Relaxed structures from a DFT study of these cases:
- the reaction O-H* + Ru(EtCp)2 → O-Ru(EtCp)* + EtCpH (Ru(EtCp)2 = bis(ethylcyclopentadienyl)ruthenium) at a full inhibitor layer of hexamethyldisilazane (bound by SiMe3(NHSiMe3) + H* → SiC3H9* + SiC3H11N; 2.8 per nm²), less one molecule per cell, on amorphous SiO2 with 4.1 OH per nm²
- bis(ethylcyclopentadienyl)ruthenium adsorbed on a full inhibitor layer of hexamethyldisilazane (bound by SiMe3(NHSiMe3) + H* → SiC3H9* + SiC3H11N; 2.8 per nm²), less one molecule per cell, on amorphous SiO2 with 4.1 OH per nm²
- the reaction O-[C3H9Si]* + Ru(EtCp)2 → O-Ru(EtCp)* + [C3H9Si]EtCp (Ru(EtCp)2 = bis(ethylcyclopentadienyl)ruthenium) at a full inhibitor layer of hexamethyldisilazane (bound by SiMe3(NHSiMe3) + H* → SiC3H9* + SiC3H11N; 2.8 per nm²), less one molecule per cell, on amorphous SiO2 with 4.1 OH per nm²
- the reaction O-[C3H9Si]* + Ru(EtCp)2 → O-Ru(EtCp)* + [C3H9Si]EtCp (Ru(EtCp)2 = bis(ethylcyclopentadienyl)ruthenium) at a full inhibitor layer of hexamethyldisilazane (bound by SiMe3(NHSiMe3) + H* → SiC3H9* + SiC3H11N; 2.8 per nm²) on amorphous SiO2 with 4.1 OH per nm²
- bis(ethylcyclopentadienyl)ruthenium adsorbed on a full inhibitor layer of hexamethyldisilazane (bound by SiMe3(NHSiMe3) + H* → SiC3H9* + SiC3H11N; 2.8 per nm²) on amorphous SiO2 with 4.1 OH per nm²
- the reaction O-H* + Ru(EtCp)2 → O-Ru(EtCp)* + EtCpH (Ru(EtCp)2 = bis(ethylcyclopentadienyl)ruthenium) at a full inhibitor layer of hexamethyldisilazane (bound by SiMe3(NHSiMe3) + H* → SiC3H9* + SiC3H11N; 2.8 per nm²) on amorphous SiO2 with 4.1 OH per nm²

They can include metastable forms and reference structures, such as a clean host or a free molecule. Learned potentials proposed many of the starting structures, and made any amorphous part.

A slab (C23H54O60RuSi32), relaxed in r2SCAN+rVV10 with the first 34 atoms held:
170
Lattice="12.0481 0 0 -0.1842 12.0409 0 0 0 30" pbc="T T F"
H 6.495 8.504 6
H 1.397 2.37 6.221
H 5.891 4.253 6.189
H 11.44 11.547 6.236
O 0.269 11.591 6.618
O 0.771 2.226 6.933
O 8.161 3.645 7.092
H 10.633 4.226 7.212
Si 6.606 3.958 7.436
Si 6.571 8.685 7.449
Si 0.771 0.764 7.654
O 7.192 10.182 7.744
H 2.94 4.14 7.884
Si 9.444 3.98 8.027
O 5.941 2.668 8.148
O 7.549 7.546 8.092
O 5.076 8.57 8.086
O 2.237 0.405 8.21
O 6.488 5.182 8.481
O 9.145 0.083 8.704
O 11.695 0.874 8.784
O 9.067 5.368 8.81
O 3.884 10.753 8.875
O 9.703 2.679 8.951
Si 7.654 6.183 8.968
Si 7.948 10.878 9.001
Si 3.326 0.06 9.346
Si 10.2 1.178 9.301
Si 4.285 9.267 9.312
O 8.806 9.659 9.647
O 2.968 8.441 9.835
O 6.863 11.426 10.101
O 5.329 9.28 10.562
O 2.308 11.819 10.685
Si 3.011 4.302 9.33
O 3.023 5.897 9.468
O 4.472 1.162 9.662
Si 5.359 2.516 9.661
O 4.376 3.743 9.989
O 1.797 3.611 10.153
O 7.278 6.459 10.511
Si 2.857 7.024 10.581
O 6.536 2.636 10.778
O 10.334 1.088 10.906
Si 9.221 9.471 11.206
O 1.418 6.796 11.291
O 10.706 9.999 11.475
O 11.736 3.265 11.557
O 4.141 7.041 11.588
Si 1.304 3.325 11.673
O 9.006 7.953 11.698
Si 7.12 11.46 11.721
O 9.046 3.172 11.752
Si 10.455 2.357 11.92
Si 7.658 7.086 11.936
Si 4.967 8.413 11.921
Si 7.605 2.451 11.979
Si 2.001 0.302 12.13
O 7.894 0.866 12.078
O 8.223 10.366 12.09
O 1.977 1.935 12.211
O 0.313 11.84 12.35
O 6.411 7.986 12.527
O 1.7 4.585 12.647
Si 1.175 6.131 12.758
Si 11.411 10.622 12.791
O 5.932 11.176 12.791
O 3.976 9.259 12.874
O 7.942 5.952 13.041
O 11.708 6.15 13.338
O 0.252 9.384 13.331
O 2.747 11.633 13.258
O 10.705 1.846 13.421
O 7.114 2.844 13.474
O 1.943 7.195 13.736
O 10.337 11.267 13.837
Si 3.35 10.293 13.955
Si 1.14 8.492 14.353
Si 5.95 11.28 14.437
Si 10.272 0.71 14.491
Si 8.297 6.203 14.611
H 4.504 3.566 14.705
O 9.656 7.092 14.667
O 6.143 0.804 14.817
O 8.727 1.089 14.849
Si 7.323 1.897 14.794
Si 11.187 6.607 14.835
H 0.568 3.336 14.947
H 6.648 7.676 14.85
O 2.268 9.514 14.885
O 4.525 10.725 14.96
H 5.265 5.125 15.056
O 7.123 10.46 15.164
O 7.068 6.963 15.343
H 1.845 2.207 15.43
O 8.669 4.851 15.401
O 0.072 7.835 15.377
C 4.735 4.28 15.501
H 8.014 4.18 15.688
O 11.163 0.781 15.817
C 1.051 2.863 15.802
H 3.787 4.647 15.899
O 11.307 5.411 15.907
H 10.492 4.891 15.984
O 7.119 2.845 16.088
H 9.396 8.675 16.336
H 1.515 3.657 16.393
H 2.644 6.614 16.388
H 10.014 10.327 16.394
Si 11.903 1.88 16.831
Si 5.722 3.454 16.84
C 9.301 9.632 16.844
Si 7.57 10.288 16.781
H 4.461 1.309 16.902
H 9.781 3.208 16.939
H 6.454 8.127 17.249
H 2.888 10.247 17.227
H 8.456 0.582 17.335
H 0.276 9.559 17.345
C 2.625 6.44 17.454
H 5.321 9.469 17.452
H 6.719 0.365 17.581
C 4.703 2.103 17.612
C 10.549 2.879 17.641
C 6.355 9.15 17.611
H 6.849 5.485 17.724
C 7.508 11.923 17.673
H 1.628 0.415 17.767
H 0.509 5.831 17.82
H 3.759 2.549 17.94
H 9.593 9.495 17.89
H 10.951 3.759 18.148
C 6.433 4.567 18.145
H 4.718 6.928 18.068
C 2.335 10.003 18.12
C 0.774 0.97 18.157
C 1.494 6.022 18.217
C 0.955 9.64 18.18
C 3.729 6.601 18.347
H 10.046 2.262 18.392
H 5.177 1.658 18.488
H 0.139 0.26 18.693
H 7.235 4.037 18.666
H 6.533 9.143 18.69
H 7.677 11.731 18.737
H 1.154 1.693 18.885
H 5.675 4.843 18.879
Ru 2.157 7.985 18.907
C 0.625 9.395 19.548
C 2.849 9.98 19.451
C 1.905 5.922 19.581
C 3.29 6.278 19.675
H 3.864 10.214 19.741
H 11.704 9.092 19.915
H 6.003 6.967 20.121
C 1.799 9.6 20.346
H 1.28 5.624 20.41
H 4.949 8.22 20.771
C 4.121 6.23 20.919
C 5.298 7.197 20.922
H 4.495 5.206 21.056
H 3.473 6.429 21.779
C 1.911 9.524 21.836
H 5.841 7.148 21.867
H 1.1 7.534 22.068
H 2.942 9.266 22.094
H -0.087 8.813 22.314
H 1.734 10.523 22.254
C 0.954 8.532 22.485
H 1.11 8.486 23.563

A slab (C23H54O60RuSi32), relaxed in r2SCAN+rVV10 with the first 34 atoms held:
170
Lattice="12.0481 0 0 -0.1842 12.0409 0 0 0 30" pbc="T T F"
H 6.495 8.504 6
H 1.397 2.37 6.221
H 5.891 4.253 6.189
H 11.44 11.547 6.236
O 0.269 11.591 6.618
O 0.771 2.226 6.933
O 8.161 3.645 7.092
H 10.633 4.226 7.212
Si 6.606 3.958 7.436
Si 6.571 8.685 7.449
Si 0.771 0.764 7.654
O 7.192 10.182 7.744
H 2.94 4.14 7.884
Si 9.444 3.98 8.027
O 5.941 2.668 8.148
O 7.549 7.546 8.092
O 5.076 8.57 8.086
O 2.237 0.405 8.21
O 6.488 5.182 8.481
O 9.145 0.083 8.704
O 11.695 0.874 8.784
O 9.067 5.368 8.81
O 3.884 10.753 8.875
O 9.703 2.679 8.951
Si 7.654 6.183 8.968
Si 7.948 10.878 9.001
Si 3.326 0.06 9.346
Si 10.2 1.178 9.301
Si 4.285 9.267 9.312
O 8.806 9.659 9.647
O 2.968 8.441 9.835
O 6.863 11.426 10.101
O 5.329 9.28 10.562
O 2.308 11.819 10.685
Si 3.014 4.303 9.327
O 3.041 5.899 9.454
O 4.472 1.161 9.661
Si 5.357 2.515 9.657
O 4.374 3.74 9.991
O 1.795 3.618 10.146
O 7.288 6.452 10.516
Si 2.861 7.02 10.57
O 6.54 2.637 10.763
O 10.337 1.098 10.907
Si 9.21 9.477 11.212
O 1.416 6.779 11.263
O 10.692 10.009 11.5
O 11.737 3.275 11.552
O 4.138 7.04 11.586
O 9.043 3.186 11.74
Si 1.305 3.326 11.666
O 9.005 7.959 11.703
Si 7.113 11.475 11.72
Si 10.451 2.373 11.914
Si 7.667 7.078 11.944
Si 4.97 8.409 11.921
Si 7.603 2.462 11.968
Si 1.992 0.294 12.128
O 7.901 0.879 12.071
O 8.201 10.366 12.092
O 1.971 1.929 12.195
O 0.306 11.834 12.365
O 6.409 7.967 12.53
O 1.714 4.582 12.64
Si 1.184 6.128 12.737
Si 11.383 10.637 12.822
O 5.913 11.217 12.78
O 3.988 9.258 12.88
O 7.976 5.954 13.052
O 11.724 6.14 13.326
O 2.732 11.621 13.257
O 10.691 1.876 13.42
O 7.085 2.873 13.447
O 0.196 9.396 13.406
O 1.947 7.216 13.693
O 10.306 11.31 13.848
Si 3.348 10.288 13.958
Si 1.134 8.481 14.361
Si 5.924 11.327 14.426
Si 10.222 0.757 14.492
Si 8.341 6.176 14.625
H 4.341 3.54 14.666
O 9.707 7.049 14.711
O 6.092 0.853 14.806
O 8.676 1.135 14.831
Si 7.274 1.945 14.783
H 5.267 5.041 14.802
Si 11.234 6.546 14.849
H 6.643 7.594 14.824
H 1.894 1.784 14.855
O 2.271 9.499 14.889
O 4.514 10.748 14.956
H 0.852 3.2 15.085
O 7.112 10.527 15.145
C 4.679 4.312 15.363
O 8.714 4.814 15.402
O 7.114 6.944 15.356
O 0.124 7.765 15.407
C 1.405 2.413 15.602
H 8.049 4.163 15.716
H 3.793 4.822 15.749
O 11.057 0.861 15.844
H 10.536 4.792 15.908
O 11.367 5.293 15.861
O 7.062 2.906 16.068
H 2.194 2.896 16.182
H 9.298 8.652 16.334
H 9.958 10.287 16.404
H 1.345 11.305 16.63
Si 0.299 1.423 16.719
H 2.757 7.031 16.668
Si 5.659 3.575 16.761
C 9.223 9.61 16.846
Si 7.521 10.325 16.766
H 4.392 1.441 16.956
H 6.183 8.247 17.128
H 8.501 0.58 17.354
H 1.284 4.886 17.368
C 1.007 11.99 17.413
H 6.748 0.449 17.549
H 6.806 5.647 17.499
H 5.242 9.705 17.486
C 4.683 2.251 17.629
C 2.762 6.545 17.633
C 6.231 9.244 17.565
H 11.213 3.385 17.743
H 0.1 9.129 17.7
C 7.509 11.958 17.666
H 9.502 9.461 17.893
H 2.073 0.263 17.978
H 3.772 2.708 18.028
C 6.299 4.811 17.983
C 1.993 5.398 18.001
C 11.667 2.459 18.103
H 0.358 11.432 18.091
H 10.688 7.009 18.433
H 5.231 1.826 18.472
H 5.469 5.219 18.564
H 6.462 9.131 18.628
H 10.914 1.908 18.673
H 6.997 4.331 18.675
C 0.093 8.686 18.682
H 7.637 11.756 18.734
H 0.418 2.739 18.794
C 3.543 6.938 18.761
H 4.234 7.765 18.787
C 11.363 7.556 19.074
Ru 1.432 7.078 19.27
C 2.31 5.085 19.36
H 9.705 5.3 19.814
C 3.266 6.037 19.841
C 0.856 9.108 19.813
H 1.539 9.944 19.84
H 1.907 4.265 19.939
H 11.298 4.563 19.961
C 11.641 7.266 20.449
C 10.484 5.018 20.526
C 0.549 8.233 20.898
H 5.177 7.781 20.993
H 10.064 4.267 21.196
H 4.774 5.33 21.156
C 3.921 6.021 21.186
C 10.988 6.226 21.303
C 4.401 7.389 21.653
H 3.575 8.102 21.656
H 10.151 6.689 21.84
H 3.217 5.603 21.912
H 0.944 8.297 21.901
H 11.7 5.906 22.07
H 4.819 7.335 22.659

A slab (C9H36O60Si32), relaxed in r2SCAN+rVV10 with the first 34 atoms held:
137
Lattice="12.0481 0 0 -0.1842 12.0409 0 0 0 27.5" pbc="T T F"
H 6.495 8.504 6
H 1.397 2.37 6.221
H 5.891 4.253 6.189
H 11.44 11.547 6.235
O 0.269 11.591 6.618
O 0.771 2.226 6.933
O 8.161 3.645 7.092
H 10.633 4.226 7.212
Si 6.606 3.958 7.436
Si 6.571 8.685 7.449
Si 0.771 0.764 7.654
O 7.192 10.182 7.743
H 2.94 4.14 7.884
Si 9.444 3.98 8.027
O 5.941 2.668 8.148
O 7.549 7.546 8.092
O 5.076 8.57 8.086
O 2.237 0.405 8.21
O 6.488 5.182 8.481
O 9.145 0.083 8.704
O 11.695 0.874 8.784
O 9.067 5.368 8.81
O 3.884 10.753 8.875
O 9.703 2.679 8.951
Si 7.654 6.183 8.968
Si 7.948 10.878 9
Si 3.326 0.06 9.347
Si 10.2 1.178 9.301
Si 4.285 9.267 9.312
O 8.806 9.659 9.647
O 2.968 8.441 9.835
O 6.863 11.426 10.101
O 5.329 9.28 10.562
O 2.308 11.819 10.685
Si 3.013 4.302 9.329
O 3.032 5.898 9.462
O 4.471 1.161 9.661
Si 5.357 2.515 9.657
O 4.375 3.741 9.99
O 1.797 3.613 10.152
O 7.289 6.451 10.516
Si 2.857 7.023 10.576
O 6.542 2.635 10.763
O 10.34 1.097 10.906
Si 9.218 9.474 11.207
O 1.414 6.784 11.277
O 10.704 10.001 11.479
O 11.741 3.276 11.564
O 4.138 7.042 11.588
O 9.047 3.184 11.741
Si 1.309 3.328 11.674
O 9.01 7.958 11.701
Si 7.12 11.472 11.718
Si 10.455 2.37 11.917
Si 7.671 7.078 11.943
Si 4.972 8.41 11.922
Si 7.607 2.46 11.965
Si 1.997 0.298 12.13
O 7.904 0.876 12.075
O 8.212 10.366 12.087
O 1.973 1.932 12.208
O 0.311 11.835 12.367
O 6.412 7.965 12.53
O 1.721 4.586 12.645
Si 1.19 6.133 12.754
Si 11.388 10.63 12.804
O 5.925 11.207 12.782
O 3.992 9.262 12.881
O 7.986 5.954 13.05
O 2.747 11.632 13.254
O 10.69 1.865 13.422
O 7.093 2.873 13.446
O 11.736 6.13 13.362
O 0.205 9.393 13.388
O 1.953 7.225 13.704
O 10.284 11.291 13.808
Si 3.356 10.297 13.957
Si 1.142 8.496 14.362
Si 5.938 11.32 14.427
Si 10.222 0.728 14.476
H 4.267 3.527 14.619
Si 8.355 6.169 14.623
H 5.249 4.994 14.721
O 9.712 7.053 14.715
O 6.108 0.847 14.801
O 8.69 1.144 14.848
Si 7.283 1.945 14.781
H 6.633 7.557 14.822
Si 11.244 6.569 14.877
O 2.271 9.523 14.887
H 0.646 3.238 15.027
O 4.525 10.748 14.957
H 1.879 1.973 15.172
O 7.126 10.523 15.151
C 4.642 4.295 15.301
O 8.732 4.804 15.396
O 7.117 6.918 15.357
O 0.128 7.8 15.415
C 1.201 2.621 15.735
H 8.053 4.171 15.712
H 3.776 4.845 15.679
O 11.095 0.759 15.809
O 11.395 5.358 15.933
H 10.587 4.83 16.005
O 7.042 2.912 16.06
H 1.81 3.299 16.338
H 9.277 8.617 16.358
H 9.964 10.239 16.41
Si 5.609 3.554 16.707
Si 0.057 1.617 16.803
Si 7.522 10.31 16.775
H 4.391 1.393 16.854
C 9.219 9.579 16.862
H 6.18 8.238 17.121
H 1.436 11.776 17.145
H 10.212 3.127 17.328
H 8.513 0.563 17.356
H 6.759 0.443 17.546
C 4.634 2.207 17.54
H 6.724 5.631 17.468
H 5.232 9.693 17.471
C 6.221 9.235 17.561
C 7.516 11.947 17.671
C 1.006 0.363 17.795
H 3.691 2.627 17.902
C 11.024 2.668 17.9
C 6.173 4.817 17.942
H 9.5 9.433 17.909
H 0.144 11.748 18.348
H 5.16 1.793 18.402
H 11.584 3.472 18.383
H 1.671 0.843 18.517
H 5.313 5.258 18.452
H 6.437 9.118 18.627
H 10.558 2.06 18.68
H 6.812 4.359 18.701
H 7.639 11.753 18.741

A slab (C9H36O60Si32), relaxed in r2SCAN+rVV10 with the first 34 atoms held:
137
Lattice="12.0481 0 0 -0.1842 12.0409 0 0 0 27.5" pbc="T T F"
H 6.495 8.504 6
H 1.397 2.37 6.221
H 5.891 4.253 6.189
H 11.44 11.547 6.235
O 0.269 11.591 6.618
O 0.771 2.226 6.933
O 8.161 3.645 7.092
H 10.633 4.226 7.212
Si 6.606 3.958 7.436
Si 6.571 8.685 7.449
Si 0.771 0.764 7.654
O 7.192 10.182 7.743
H 2.94 4.14 7.884
Si 9.444 3.98 8.027
O 5.941 2.668 8.148
O 7.549 7.546 8.092
O 5.076 8.57 8.086
O 2.237 0.405 8.21
O 6.488 5.182 8.481
O 9.145 0.083 8.704
O 11.695 0.874 8.784
O 9.067 5.368 8.81
O 3.884 10.753 8.875
O 9.703 2.679 8.951
Si 7.654 6.183 8.968
Si 7.948 10.878 9
Si 3.326 0.06 9.347
Si 10.2 1.178 9.301
Si 4.285 9.267 9.312
O 8.806 9.659 9.647
O 2.968 8.441 9.835
O 6.863 11.426 10.101
O 5.329 9.28 10.562
O 2.308 11.819 10.685
Si 3.013 4.302 9.327
O 3.04 5.898 9.452
O 4.472 1.161 9.661
Si 5.356 2.516 9.656
O 4.373 3.74 9.99
O 1.795 3.616 10.149
O 7.289 6.453 10.516
Si 2.86 7.019 10.569
O 6.542 2.639 10.759
O 10.337 1.099 10.907
Si 9.212 9.479 11.212
O 1.414 6.775 11.26
O 10.693 10.013 11.501
O 11.738 3.275 11.556
O 4.139 7.038 11.584
O 9.041 3.186 11.745
Si 1.306 3.326 11.669
O 9.007 7.962 11.704
Si 7.114 11.476 11.719
Si 10.451 2.373 11.916
Si 7.671 7.079 11.943
Si 4.971 8.406 11.919
Si 7.6 2.464 11.965
Si 1.994 0.294 12.13
O 7.898 0.88 12.071
O 8.204 10.369 12.091
O 1.97 1.929 12.201
O 0.31 11.831 12.372
O 6.41 7.963 12.531
O 1.717 4.582 12.642
Si 1.185 6.129 12.737
Si 11.38 10.639 12.827
O 5.916 11.215 12.782
O 3.99 9.258 12.877
O 7.985 5.951 13.046
O 11.727 6.135 13.333
O 2.741 11.623 13.256
O 10.69 1.877 13.424
O 7.07 2.876 13.44
O 0.184 9.395 13.416
O 1.946 7.222 13.686
O 10.3 11.315 13.848
Si 3.353 10.287 13.955
Si 1.134 8.481 14.363
Si 5.928 11.324 14.427
Si 10.21 0.761 14.493
Si 8.352 6.158 14.621
H 4.251 3.519 14.67
O 9.713 7.036 14.717
O 6.085 0.852 14.805
O 8.664 1.149 14.826
Si 7.26 1.951 14.777
H 5.203 5.005 14.785
H 6.632 7.548 14.823
H 1.887 1.795 14.933
Si 11.244 6.54 14.86
O 2.27 9.505 14.882
O 4.519 10.74 14.956
O 7.122 10.533 15.147
H 0.817 3.188 15.182
C 4.613 4.286 15.359
O 8.726 4.788 15.385
O 7.116 6.909 15.357
O 0.133 7.761 15.415
C 1.377 2.398 15.688
H 8.049 4.16 15.712
H 3.738 4.814 15.749
O 11.023 0.862 15.857
H 10.571 4.777 15.925
O 11.391 5.294 15.875
O 7.03 2.915 16.059
H 2.147 2.885 16.29
H 9.265 8.593 16.364
H 9.964 10.21 16.355
H 1.327 11.276 16.552
Si 5.615 3.554 16.744
Si 0.266 1.368 16.763
C 9.223 9.57 16.841
Si 7.531 10.315 16.766
H 4.41 1.388 16.94
H 6.167 8.259 17.108
H 8.562 0.552 17.348
C 0.957 11.888 17.379
H 6.806 0.465 17.533
H 6.735 5.642 17.47
H 5.244 9.721 17.491
C 4.681 2.201 17.616
C 6.228 9.249 17.56
C 7.552 11.952 17.662
H 11.148 3.276 17.834
H 9.522 9.452 17.886
H 2 0.114 18
H 3.758 2.614 18.032
C 6.201 4.826 17.96
H 0.291 11.263 17.98
C 11.628 2.358 18.181
H 5.253 1.786 18.448
H 5.35 5.263 18.489
H 6.458 9.114 18.621
H 10.891 1.778 18.741
H 6.861 4.376 18.705
H 7.668 11.757 18.732
H 0.373 2.648 18.876

A slab (C23H54O60RuSi32), relaxed in r2SCAN+rVV10 with the first 34 atoms held:
170
Lattice="12.0481 0 0 -0.1842 12.0409 0 0 0 30" pbc="T T F"
H 6.495 8.504 6
H 1.397 2.37 6.221
H 5.891 4.253 6.189
H 11.44 11.547 6.235
O 0.269 11.591 6.618
O 0.771 2.226 6.933
O 8.161 3.645 7.092
H 10.633 4.226 7.212
Si 6.606 3.958 7.436
Si 6.571 8.685 7.449
Si 0.771 0.764 7.654
O 7.192 10.182 7.744
H 2.94 4.14 7.884
Si 9.444 3.98 8.027
O 5.941 2.668 8.148
O 7.549 7.546 8.092
O 5.076 8.57 8.086
O 2.237 0.405 8.21
O 6.488 5.182 8.481
O 9.145 0.083 8.704
O 11.695 0.874 8.784
O 9.067 5.368 8.81
O 3.884 10.753 8.875
O 9.703 2.679 8.951
Si 7.654 6.183 8.968
Si 7.948 10.878 9.001
Si 3.326 0.06 9.346
Si 10.2 1.178 9.301
Si 4.285 9.267 9.312
O 8.806 9.659 9.647
O 2.968 8.441 9.835
O 6.863 11.426 10.101
O 5.329 9.28 10.562
O 2.308 11.819 10.685
Si 3.003 4.305 9.332
O 2.988 5.899 9.48
O 4.469 1.166 9.665
Si 5.355 2.522 9.658
O 4.374 3.752 9.985
O 1.795 3.601 10.155
O 7.302 6.462 10.514
Si 2.834 7.028 10.597
O 6.545 2.649 10.762
O 10.345 1.103 10.909
Si 9.218 9.497 11.211
O 1.404 6.786 11.334
O 10.69 10.062 11.487
O 11.762 3.26 11.599
O 4.137 7.036 11.584
Si 1.331 3.325 11.686
O 9.031 7.979 11.699
Si 7.114 11.48 11.714
O 9.06 3.179 11.757
Si 10.467 2.362 11.939
Si 7.7 7.085 11.939
Si 4.985 8.395 11.915
Si 7.612 2.468 11.965
Si 2.011 0.307 12.124
O 7.899 0.882 12.068
O 8.204 10.376 12.097
O 2.018 1.938 12.213
O 0.316 11.882 12.374
O 6.427 7.958 12.522
O 1.762 4.577 12.657
Si 1.193 6.11 12.814
Si 11.409 10.661 12.806
O 5.901 11.221 12.759
O 4.015 9.239 12.892
O 8.039 5.961 13.028
O 2.767 11.608 13.22
O 0.268 9.419 13.311
O 10.695 1.848 13.447
O 7.087 2.874 13.444
O 11.794 6.034 13.526
O 1.966 7.224 13.74
Si 3.364 10.283 13.943
O 10.357 11.299 13.887
Si 1.138 8.516 14.34
H 4.437 2.883 14.443
Si 5.917 11.328 14.399
Si 10.21 0.743 14.521
H 4.929 4.577 14.533
Si 8.399 6.142 14.613
H 6.698 7.569 14.738
H 1.775 0.79 14.812
O 6.088 0.848 14.786
O 8.657 1.114 14.828
Si 7.271 1.942 14.773
O 9.765 6.991 14.77
O 2.279 9.528 14.881
O 4.515 10.755 14.955
C 4.483 3.754 15.1
Si 11.303 6.529 15.053
O 7.104 10.517 15.107
H 1.334 2.43 15.278
H 3.458 4.029 15.338
O 8.678 4.751 15.349
O 7.157 6.943 15.309
O 0.1 7.918 15.403
C 1.632 1.451 15.666
H 7.974 4.176 15.69
H 2.12 5.752 15.776
O 10.946 0.859 15.939
H 2.605 1.545 16.149
O 7 2.873 16.077
O 11.513 5.488 16.215
H 9.882 10.199 16.261
H 9.235 8.567 16.38
H 0.241 10.318 16.43
Si 5.487 3.4 16.627
Si 7.482 10.29 16.721
Si 0.32 0.752 16.775
C 2.2 5.675 16.848
C 9.172 9.568 16.799
H 6.099 8.242 17.044
H 6.379 5.665 17.129
H 9.552 6.377 17.138
H 4.623 1.121 17.169
H 1.969 3.479 17.214
C 0.465 11.018 17.235
H 8.568 0.482 17.35
H 2.464 7.816 17.432
H 6.811 0.462 17.529
C 6.177 9.221 17.517
H 5.198 9.707 17.48
H 1.515 10.88 17.507
C 2.084 4.472 17.608
C 7.531 11.91 17.648
C 4.772 2.059 17.709
H 9.955 3.336 17.658
C 5.795 4.912 17.662
C 2.346 6.782 17.723
H 9.481 9.535 17.845
H 4.839 5.368 17.93
H 8.475 4.158 17.983
H 3.81 2.378 18.117
Ru 0.415 5.812 18.09
H -0.149 10.731 18.093
H -0.033 2.772 18.208
C 9.735 6.454 18.204
H 11.059 8.326 18.314
C 0.148 1.706 18.362
C 9.419 3.872 18.45
H 5.437 1.867 18.554
H 6.312 4.656 18.591
C 10.928 7.29 18.587
H 6.436 9.066 18.569
H 8.795 6.795 18.675
H 7.635 11.683 18.714
C 10.147 5.127 18.785
H 11.375 1.293 18.951
H 1.064 1.599 18.953
C 2.143 4.854 18.984
C 2.325 6.275 19.064
H 8.618 2.066 19.33
C 9.147 2.966 19.646
H 4.629 7.627 19.641
C 11.518 6.711 19.743
H 2.087 4.184 19.831
C 11.069 5.342 19.805
H 10.068 2.656 20.14
H 2.214 8.073 20.194
C 2.634 7.067 20.29
H 8.532 3.483 20.388
H 11.4 4.608 20.527
H 0.076 7.205 20.487
C 4.147 7.162 20.503
H 4.584 6.17 20.63
H 2.166 6.603 21.164
H 4.379 7.755 21.389

A slab (C16H44O60RuSi32), relaxed in r2SCAN+rVV10 with the first 34 atoms held:
153
Lattice="12.0481 0 0 -0.1842 12.0409 0 0 0 30" pbc="T T F"
H 6.495 8.504 6
H 1.397 2.37 6.221
H 5.891 4.253 6.189
H 11.44 11.547 6.236
O 0.269 11.591 6.618
O 0.771 2.226 6.933
O 8.161 3.645 7.092
H 10.633 4.226 7.212
Si 6.606 3.958 7.436
Si 6.571 8.685 7.449
Si 0.771 0.764 7.654
O 7.192 10.182 7.744
H 2.94 4.14 7.884
Si 9.444 3.98 8.027
O 5.941 2.668 8.148
O 7.549 7.546 8.092
O 5.076 8.57 8.086
O 2.237 0.405 8.21
O 6.488 5.182 8.481
O 9.145 0.083 8.704
O 11.695 0.874 8.784
O 9.067 5.368 8.81
O 3.884 10.753 8.875
O 9.703 2.679 8.951
Si 7.654 6.183 8.968
Si 7.948 10.878 9.001
Si 3.326 0.06 9.346
Si 10.2 1.178 9.301
Si 4.285 9.267 9.312
O 8.806 9.659 9.647
O 2.968 8.441 9.835
O 6.863 11.426 10.101
O 5.329 9.28 10.562
O 2.308 11.819 10.685
Si 3.01 4.303 9.327
O 3.037 5.899 9.455
O 4.472 1.16 9.661
Si 5.356 2.516 9.657
O 4.37 3.738 9.99
O 1.789 3.621 10.147
O 7.294 6.463 10.514
Si 2.861 7.02 10.572
O 6.539 2.639 10.764
O 10.335 1.101 10.908
Si 9.215 9.481 11.21
O 1.417 6.782 11.269
O 10.692 10.032 11.485
O 11.736 3.273 11.561
O 4.141 7.036 11.585
Si 1.304 3.328 11.668
O 9.016 7.965 11.71
Si 7.114 11.471 11.718
O 9.035 3.181 11.756
Si 10.447 2.372 11.922
Si 7.679 7.078 11.947
Si 4.976 8.404 11.919
Si 7.593 2.46 11.975
Si 2.003 0.304 12.128
O 7.892 0.876 12.075
O 8.207 10.368 12.091
O 1.981 1.937 12.195
O 0.317 11.846 12.376
O 6.414 7.961 12.533
O 1.717 4.584 12.642
Si 1.175 6.125 12.738
Si 11.38 10.654 12.811
O 5.917 11.193 12.779
O 3.983 9.251 12.872
O 7.992 5.94 13.034
O 11.708 6.124 13.313
O 2.759 11.637 13.25
O 10.692 1.869 13.425
O 0.192 9.399 13.373
O 7.055 2.859 13.451
O 1.923 7.221 13.702
O 10.305 11.312 13.846
Si 3.361 10.296 13.945
Si 1.136 8.512 14.336
Si 5.941 11.297 14.424
Si 10.212 0.758 14.498
H 4.304 3.428 14.636
Si 8.356 6.065 14.621
O 6.093 0.821 14.802
O 8.664 1.133 14.83
Si 7.258 1.933 14.785
H 5.15 4.968 14.835
O 9.718 6.941 14.752
H 6.654 7.472 14.834
Si 11.25 6.469 14.861
O 2.263 9.53 14.873
H 1.911 1.692 14.983
O 4.53 10.717 14.956
H 0.866 3.132 15.073
O 7.133 10.497 15.138
O 8.726 4.674 15.313
C 4.58 4.198 15.362
O 7.118 6.816 15.366
O 0.087 7.836 15.391
C 1.388 2.373 15.661
H 8.065 4.102 15.742
H 3.649 4.653 15.712
O 11.031 0.84 15.86
O 11.725 5.444 15.974
O 7.002 2.862 16.087
H 2.146 2.895 16.248
H 9.965 10.103 16.304
H 9.249 8.494 16.414
Si 0.197 1.493 16.779
Si 5.579 3.479 16.758
C 9.226 9.498 16.834
Si 7.542 10.264 16.753
H 4.409 1.292 16.925
H 1.144 11.335 16.918
Ru 0.969 6.64 17.027
H 3.822 6.696 16.961
H 6.179 8.207 17.089
H 8.601 0.482 17.354
H 5.243 9.671 17.44
H 6.844 0.422 17.526
H 11.125 3.568 17.47
H 6.632 5.593 17.496
C 6.226 9.201 17.535
C 1.007 0.05 17.641
C 4.662 2.101 17.614
C 2.98 6.738 17.636
C 7.58 11.893 17.659
H 2.558 8.93 17.755
H 9.537 9.436 17.881
H 3.728 2.48 18.038
C 11.49 2.68 17.992
C 6.145 4.749 17.987
H 2.591 4.565 18.121
C 2.322 7.925 18.073
H 1.887 0.362 18.21
C 2.323 5.604 18.248
H 0.126 11.615 18.337
H 5.246 1.686 18.439
H 10.665 2.222 18.543
H 5.304 5.138 18.565
H 6.432 9.074 18.601
H 0.189 3.008 18.721
H 6.855 4.305 18.69
H 7.685 11.691 18.729
H -0.037 9.249 18.801
C 1.217 7.55 18.899
C 1.243 6.106 19.029
C 0.244 8.487 19.533
H 0.525 5.517 19.582
H 11.38 7.941 19.787
H 1.713 9.741 20.521
C 0.824 9.162 20.778
H 0.097 9.84 21.227
H 1.111 8.424 21.529
